Relaxed structures: Fm-3m Mg2Sn(110) on P-4m2 Ga2AsP(100) [zincblende (110)]

2 cells of Mg2Sn(110) on 3 of Ga2AsP(100), with [001] along [011]; the film is strained by +1.1% and +0.6% in the plane and −0.2% along its normal. The learned potential PET-MAD placed the film on the substrate, for up to three pairs of terminations. DFT then relaxed up to 6 Å on each side of the interface, with the rest of the substrate held and the rest of the film rigid, and the same atoms of each slab alone.

The interface (18 As, 36 Ga, 40 Mg, 18 P and 20 Sn atoms), relaxed in r2SCAN+rVV10:
132
Lattice="3.9122 5.5611 0 -7.8245 5.5611 0 0 0 60.48" pbc="T T F"
As 0 0.17 7.547
As -3.912 5.731 7.547
As 0 5.731 7.547
Ga -5.869 4.547 8.283
Ga -1.956 4.547 8.283
Ga 1.956 4.547 8.283
Ga 0.007 1.435 9.669
Ga -3.906 6.996 9.669
Ga 0.007 6.996 9.669
P -1.951 2.784 9.816
P -5.863 8.345 9.816
P -1.951 8.345 9.816
As 0.004 0.038 11.709
As -3.908 5.599 11.709
As 0.004 5.599 11.709
Ga -1.952 4.15 11.767
Ga 1.96 4.15 11.767
Ga -1.952 9.711 11.767
Ga 0 1.439 13.694
P -1.956 2.781 13.694
P 1.956 2.781 13.694
Ga -3.912 7 13.694
Ga 0 7 13.694
P -1.956 8.342 13.694
As 0 0 15.65
Ga -1.956 4.122 15.65
Ga 1.956 4.122 15.65
As -3.912 5.561 15.65
As 0 5.561 15.65
Ga -1.956 9.683 15.65
Ga 0 1.439 17.606
P -1.956 2.781 17.606
P 1.956 2.781 17.606
Ga -3.912 7 17.606
Ga 0 7 17.606
P -1.956 8.342 17.606
As 0 0 19.562
Ga -1.956 4.122 19.562
Ga 1.956 4.122 19.562
As -3.912 5.561 19.562
As 0 5.561 19.562
Ga -1.956 9.683 19.562
Ga 0 1.439 21.519
P -1.956 2.781 21.519
P 1.956 2.781 21.519
Ga -3.912 7 21.519
Ga 0 7 21.519
P -1.956 8.342 21.519
As 0 0 23.475
Ga -1.956 4.122 23.475
Ga 1.956 4.122 23.475
As -3.912 5.561 23.475
As 0 5.561 23.475
Ga -1.956 9.683 23.475
P -1.925 2.779 25.378
P 1.922 2.76 25.437
Ga -3.937 7.026 25.421
Ga 0.035 7.017 25.424
P -1.957 8.341 25.437
Ga -0.012 1.379 25.476
Ga -1.981 4.283 27.167
As -3.938 5.632 27.377
As 0.077 5.555 27.369
Ga -1.921 9.699 27.394
Ga 1.943 3.967 27.477
As 3.853 5.495 27.494
P -1.987 3.192 29.17
Ga 0.233 7.124 29.21
Ga -0.316 1.586 29.288
P -1.945 8.218 29.289
P -5.845 8.074 29.455
Ga -3.786 6.583 29.661
Mg -3.172 4.217 31.227
Sn 1.786 6.464 31.494
Mg -6.749 6.579 31.518
Mg -1.294 6.674 31.536
Mg -5.111 9.37 31.497
Sn -2.175 9.427 31.566
Mg -1.175 2.354 33.793
Sn -2.021 5.12 33.83
Mg -3.097 7.862 33.845
Mg -4.916 5.136 33.927
Mg 0.883 5.052 33.869
Sn -6.02 7.846 33.905
Mg -3.049 3.698 36.227
Mg -6.962 6.478 36.227
Mg -1.094 6.486 36.225
Sn 1.841 6.482 36.225
Mg -5.007 9.267 36.225
Sn -2.071 9.262 36.225
Mg -1.094 2.315 38.601
Mg -5.006 5.096 38.601
Sn -2.071 5.091 38.601
Mg 0.863 5.088 38.603
Sn -5.983 7.872 38.601
Mg -3.049 7.868 38.603
Mg -3.049 3.698 40.979
Mg -6.962 6.478 40.979
Mg -1.094 6.486 40.977
Sn 1.841 6.482 40.978
Mg -5.007 9.267 40.977
Sn -2.071 9.262 40.978
Mg -1.094 2.315 43.354
Mg -5.006 5.096 43.354
Sn -2.071 5.091 43.354
Mg 0.863 5.088 43.355
Sn -5.983 7.872 43.354
Mg -3.049 7.868 43.355
Mg -3.049 3.698 45.732
Mg -6.962 6.478 45.732
Mg -1.094 6.486 45.73
Sn 1.841 6.482 45.73
Mg -5.007 9.267 45.73
Sn -2.071 9.262 45.73
Mg -1.094 2.315 48.106
Mg -5.006 5.096 48.106
Sn -2.071 5.091 48.106
Mg 0.863 5.088 48.108
Sn -5.983 7.872 48.106
Mg -3.049 7.868 48.108
Mg -3.021 3.736 50.519
Mg -1.119 6.447 50.52
Mg -6.934 6.516 50.519
Sn 1.84 6.484 50.499
Mg -5.031 9.228 50.52
Sn -2.072 9.264 50.499
Mg -1.002 2.443 52.683
Mg 0.778 4.96 52.69
Mg -4.914 5.224 52.683
Mg -3.134 7.741 52.69
Sn -2.069 5.092 52.972
Sn -5.981 7.872 52.972

The strained slab of Fm-3m Mg2Sn(110) alone (40 Mg and 20 Sn atoms), relaxed in r2SCAN+rVV10:
60
Lattice="3.9122 5.5611 0 -7.8245 5.5611 0 0 0 35.84" pbc="T T F"
Sn 1.825 6.492 7.096
Sn -2.087 9.273 7.096
Mg -3.16 3.57 7.381
Mg -7.072 6.35 7.381
Mg -1.014 6.634 7.382
Mg -4.927 9.414 7.382
Mg -1.136 2.287 9.565
Mg -5.048 5.067 9.565
Sn -2.088 5.101 9.561
Mg 0.872 5.135 9.565
Sn -6 7.882 9.561
Mg -3.041 7.916 9.565
Mg -3.067 3.707 11.98
Mg -6.979 6.487 11.98
Mg -1.112 6.495 11.979
Sn 1.824 6.491 11.979
Mg -5.024 9.276 11.979
Sn -2.089 9.272 11.979
Mg -1.112 2.324 14.355
Mg -5.024 5.105 14.355
Sn -2.088 5.101 14.355
Mg 0.846 5.097 14.357
Sn -6.001 7.881 14.355
Mg -3.067 7.878 14.357
Mg -3.067 3.707 16.733
Mg -6.979 6.487 16.733
Mg -1.112 6.495 16.731
Sn 1.824 6.491 16.732
Mg -5.024 9.276 16.731
Sn -2.089 9.272 16.732
Mg -1.112 2.324 19.108
Mg -5.024 5.105 19.108
Sn -2.088 5.101 19.108
Mg 0.846 5.097 19.109
Sn -6.001 7.881 19.108
Mg -3.067 7.878 19.109
Mg -3.067 3.707 21.486
Mg -6.979 6.487 21.486
Mg -1.112 6.495 21.484
Sn 1.824 6.491 21.484
Mg -5.024 9.276 21.484
Sn -2.089 9.272 21.484
Mg -1.112 2.324 23.86
Mg -5.024 5.105 23.86
Sn -2.088 5.101 23.86
Mg 0.846 5.097 23.862
Sn -6.001 7.881 23.86
Mg -3.067 7.878 23.862
Mg -3.039 3.745 26.273
Mg -6.951 6.525 26.273
Mg -1.136 6.457 26.274
Sn 1.823 6.493 26.253
Mg -5.048 9.237 26.274
Sn -2.089 9.274 26.253
Mg -1.019 2.453 28.437
Mg 0.761 4.97 28.444
Mg -4.931 5.233 28.437
Mg -3.152 7.75 28.444
Sn -2.086 5.101 28.726
Sn -5.998 7.882 28.726

The interface (18 As, 36 Ga, 40 Mg, 18 P and 20 Sn atoms), relaxed in r2SCAN+rVV10:
132
Lattice="3.9122 5.5611 0 -7.8245 5.5611 0 0 0 60.48" pbc="T T F"
P -1.956 2.947 7.571
P 1.956 2.947 7.571
P -1.956 8.508 7.571
Ga -0.001 1.808 8.112
Ga -3.914 7.369 8.112
Ga -0.001 7.369 8.112
Ga -1.951 4.116 9.639
Ga 1.961 4.116 9.639
Ga -1.951 9.678 9.639
As -3.907 5.553 9.683
As 0.005 5.552 9.683
As -3.907 11.114 9.683
P -1.955 2.796 11.64
P 1.958 2.796 11.64
P -1.955 8.357 11.64
Ga 0.002 1.443 11.653
Ga -3.91 7.005 11.653
Ga 0.002 7.005 11.653
As 0 0 13.601
Ga -1.956 4.122 13.601
Ga 1.956 4.122 13.601
As -3.912 5.561 13.601
As 0 5.561 13.601
Ga -1.956 9.683 13.601
Ga 0 1.439 15.557
P -1.956 2.781 15.557
P 1.956 2.781 15.557
Ga -3.912 7 15.557
Ga 0 7 15.557
P -1.956 8.342 15.557
As 0 0 17.513
Ga -1.956 4.122 17.513
Ga 1.956 4.122 17.513
As -3.912 5.561 17.513
As 0 5.561 17.513
Ga -1.956 9.683 17.513
Ga 0 1.439 19.469
P -1.956 2.781 19.469
P 1.956 2.781 19.469
Ga -3.912 7 19.469
Ga 0 7 19.469
P -1.956 8.342 19.469
As 0 0 21.425
Ga -1.956 4.122 21.425
Ga 1.956 4.122 21.425
As -3.912 5.561 21.425
As 0 5.561 21.425
Ga -1.956 9.683 21.425
Ga 0 1.439 23.381
P -1.956 2.781 23.381
P 1.956 2.781 23.381
Ga -3.912 7 23.381
Ga 0 7 23.381
P -1.956 8.342 23.381
Ga -1.985 4.152 25.315
Ga 1.997 4.154 25.315
As -7.789 5.579 25.315
As -3.952 5.546 25.356
As -0.005 5.563 25.357
Ga -1.977 9.637 25.361
Ga -0.004 1.603 27.139
P -1.975 2.835 27.24
Ga 0.021 7.037 27.31
P -2.033 8.274 27.349
P -5.789 8.37 27.258
Ga -3.947 6.849 27.409
Ga 2.192 4.299 29.087
Ga -2.266 9.805 29.138
As 0.02 0.45 29.192
As -0.048 5.434 29.204
As -3.887 5.255 29.399
Ga -1.873 3.678 29.497
Mg -1.345 1.417 31.229
Sn -4.149 9.138 31.404
Mg -4.961 3.731 31.517
Mg 0.625 3.813 31.461
Mg -3.199 6.498 31.558
Sn -0.287 6.582 31.602
Mg -3.242 10.623 33.735
Sn -0.144 2.276 33.792
Mg -1.216 4.997 33.835
Mg -5.072 7.769 33.83
Mg -3.045 2.306 33.926
Sn -4.16 4.998 33.896
Mg -1.182 0.85 36.201
Mg -5.094 3.63 36.201
Mg 0.773 3.638 36.2
Mg -3.139 6.418 36.2
Sn -0.204 6.414 36.2
Sn -4.116 9.195 36.2
Mg -3.139 2.248 38.576
Sn -0.204 2.243 38.576
Mg -7.052 5.028 38.576
Sn -4.116 5.024 38.576
Mg -1.182 5.02 38.578
Mg -5.094 7.801 38.578
Mg -1.182 0.85 40.954
Mg -5.094 3.63 40.954
Mg 0.773 3.638 40.952
Mg -3.139 6.418 40.952
Sn -0.204 6.414 40.952
Sn -4.116 9.195 40.952
Mg -3.139 2.248 43.328
Sn -0.204 2.243 43.329
Mg -7.052 5.028 43.328
Sn -4.116 5.024 43.329
Mg -1.182 5.02 43.33
Mg -5.094 7.801 43.33
Mg -1.182 0.85 45.706
Mg -5.094 3.63 45.706
Mg 0.773 3.638 45.705
Mg -3.139 6.418 45.705
Sn -0.204 6.414 45.705
Sn -4.116 9.195 45.705
Mg -3.139 2.248 48.081
Sn -0.204 2.243 48.081
Mg -7.052 5.028 48.081
Sn -4.116 5.024 48.081
Mg -1.182 5.02 48.083
Mg -5.094 7.801 48.083
Mg -1.154 0.887 50.494
Mg 0.748 3.599 50.495
Mg -5.066 3.668 50.494
Mg -3.164 6.38 50.495
Sn -0.205 6.416 50.474
Sn -4.117 9.197 50.474
Mg -3.047 2.376 52.658
Mg -1.267 4.893 52.665
Mg -6.959 5.157 52.658
Mg -5.179 7.673 52.665
Sn -0.202 2.244 52.947
Sn -4.114 5.024 52.947
